Relaxed surfaces of Cu7Al (Fm-3m)

Miller indices refer to the conventional cell with roughly a = 7.3 Å. A slab's termination, or an adsorbate's site, needn't be the most stable one. Unless it was free, the lattice is the bulk crystal's, which may come from another functional.

A (111) slab (2 Al and 14 Cu atoms), relaxed in RPBE with the first 8 atoms held:
16
Lattice="5.2331 0 0 -2.6165 4.532 0 0 0 20.5492" pbc="T T F"
Cu 1.309 0.756 5.838
Cu 3.924 0.756 5.838
Al 0 3.021 5.755
Cu 2.617 3.021 5.838
Cu 0 0 7.956
Cu 2.617 0 7.956
Cu -1.308 2.266 7.956
Cu 1.308 2.266 7.956
Cu 0 1.508 10.074
Al 2.617 1.511 10.106
Cu -1.311 3.778 10.074
Cu 1.311 3.778 10.074
Cu 1.306 0.754 12.194
Cu 3.927 0.754 12.194
Cu 0 3.021 12.177
Cu 2.617 3.024 12.194

A (111) slab with S added as an adsorbate (6 Al, 42 Cu and 1 S atoms), relaxed in RPBE with the first 24 atoms held:
49
Lattice="0 9.0639 0 -7.8496 4.532 0 0 0 20.5492" pbc="T T F"
Cu -1.309 0.756 5.85
Cu -2.617 3.021 5.85
Cu -6.541 5.287 5.85
Cu -3.925 5.287 5.85
Cu -1.308 5.287 5.85
Cu -5.233 7.553 5.85
Cu 0 7.553 5.85
Cu -6.542 9.819 5.85
Cu -3.924 9.819 5.85
Cu -5.233 3.021 5.854
Cu 0 3.021 5.854
Cu -2.617 7.553 5.854
Al -2.617 1.511 7.956
Cu 0 1.511 7.956
Cu -6.541 3.777 7.956
Cu -3.925 3.777 7.956
Cu -1.308 3.777 7.956
Al -5.233 6.043 7.956
Cu -2.617 6.043 7.956
Al 0 6.043 7.956
Cu -6.541 8.309 7.956
Cu -3.925 8.309 7.956
Cu -1.308 8.309 7.956
Cu -5.233 10.575 7.956
Cu -0.001 0.005 10.053
Cu -3.933 2.279 10.113
Cu -1.323 2.287 10.098
Cu -5.226 4.519 10.113
Cu -2.622 4.529 10.096
Cu -0.002 4.536 10.064
Cu -6.534 6.802 10.059
Cu -3.914 6.774 10.098
Cu -1.306 6.795 10.064
Cu -5.229 9.06 10.053
Cu -2.61 9.068 10.059
Cu -6.533 11.334 10.08
Cu -6.571 5.315 12.155
Cu -1.257 5.317 12.172
Al -7.809 7.561 12.248
Cu -5.234 7.573 12.181
Al -2.589 7.585 12.248
Cu -0.003 7.565 12.18
Cu -6.533 9.811 12.18
Cu -3.916 9.779 12.155
Cu -1.292 9.808 12.181
Cu -2.51 2.991 12.277
Cu -3.898 5.395 12.277
Al -5.305 12.043 12.326
S -3.899 3.792 13.912

A (111) slab with S added as an adsorbate (6 Al, 42 Cu and 1 S atoms), relaxed in RPBE with the first 24 atoms held:
49
Lattice="0 9.0639 0 -7.8496 4.532 0 0 0 20.5492" pbc="T T F"
Cu -1.309 0.756 5.838
Al -5.233 3.021 5.755
Cu -2.617 3.021 5.838
Al 0 3.021 5.755
Cu -6.541 5.287 5.838
Cu -3.925 5.287 5.838
Cu -1.308 5.287 5.838
Cu -5.233 7.553 5.838
Al -2.617 7.553 5.755
Cu 0 7.553 5.838
Cu -6.542 9.819 5.838
Cu -3.924 9.819 5.838
Cu 0 0 7.956
Cu -3.925 2.266 7.956
Cu -1.308 2.266 7.956
Cu -5.233 4.532 7.956
Cu -2.617 4.532 7.956
Cu 0 4.532 7.956
Cu -6.541 6.798 7.956
Cu -3.925 6.798 7.956
Cu -1.308 6.798 7.956
Cu -5.233 9.064 7.956
Cu -2.617 9.064 7.956
Cu -6.541 11.33 7.956
Al -2.617 1.511 10.114
Cu -0.013 1.495 10.09
Cu -6.526 3.768 10.066
Cu -3.905 3.773 10.09
Cu -1.328 3.773 10.09
Al -5.233 6.043 10.079
Al 0 6.043 10.079
Cu -2.617 6.06 10.066
Cu -6.556 8.3 10.066
Cu -3.932 8.327 10.09
Cu -1.301 8.327 10.09
Cu -5.22 10.559 10.09
Cu -5.257 3.035 12.177
Cu -6.521 5.279 12.18
Cu -3.928 5.309 12.18
Cu -1.305 5.309 12.18
Cu -5.25 7.539 12.18
Cu -2.617 7.525 12.177
Cu -7.825 7.567 12.177
Cu -6.562 9.811 12.18
Cu -7.832 12.071 12.18
Cu -1.256 0.725 12.269
Cu -2.617 3.081 12.269
Cu -3.977 9.789 12.269
S -2.617 1.511 13.885

A (111) slab with S added as an adsorbate (6 Al, 42 Cu and 1 S atoms), relaxed in RPBE with the first 24 atoms held:
49
Lattice="0 9.0639 0 -7.8496 4.532 0 0 0 20.5492" pbc="T T F"
Cu -1.309 0.756 5.838
Al -5.233 3.021 5.755
Cu -2.617 3.021 5.838
Al 0 3.021 5.755
Cu -6.541 5.287 5.838
Cu -3.925 5.287 5.838
Cu -1.308 5.287 5.838
Cu -5.233 7.553 5.838
Al -2.617 7.553 5.755
Cu 0 7.553 5.838
Cu -6.542 9.819 5.838
Cu -3.924 9.819 5.838
Cu 0 0 7.956
Cu -3.925 2.266 7.956
Cu -1.308 2.266 7.956
Cu -5.233 4.532 7.956
Cu -2.617 4.532 7.956
Cu 0 4.532 7.956
Cu -6.541 6.798 7.956
Cu -3.925 6.798 7.956
Cu -1.308 6.798 7.956
Cu -5.233 9.064 7.956
Cu -2.617 9.064 7.956
Cu -6.541 11.33 7.956
Al -2.602 1.502 10.113
Cu 0 1.498 10.081
Cu -6.552 3.783 10.081
Cu -3.928 3.778 10.057
Cu -1.308 3.774 10.057
Al -5.248 6.034 10.113
Cu -2.614 6.044 10.057
Al 0 6.059 10.113
Cu -6.542 8.306 10.057
Cu -3.922 8.31 10.057
Cu -1.297 8.315 10.081
Cu -5.236 10.576 10.057
Cu -5.204 3.005 12.154
Cu -2.63 3.044 12.18
Cu 0 3.054 12.154
Cu -3.898 5.288 12.18
Cu -1.321 5.264 12.18
Cu -2.645 7.537 12.154
Cu -5.219 7.576 12.18
Cu -6.528 9.796 12.18
Cu -3.952 9.82 12.18
Cu -1.374 0.793 12.27
Cu -6.476 5.325 12.27
Cu 0 7.477 12.27
S 0 0 13.865
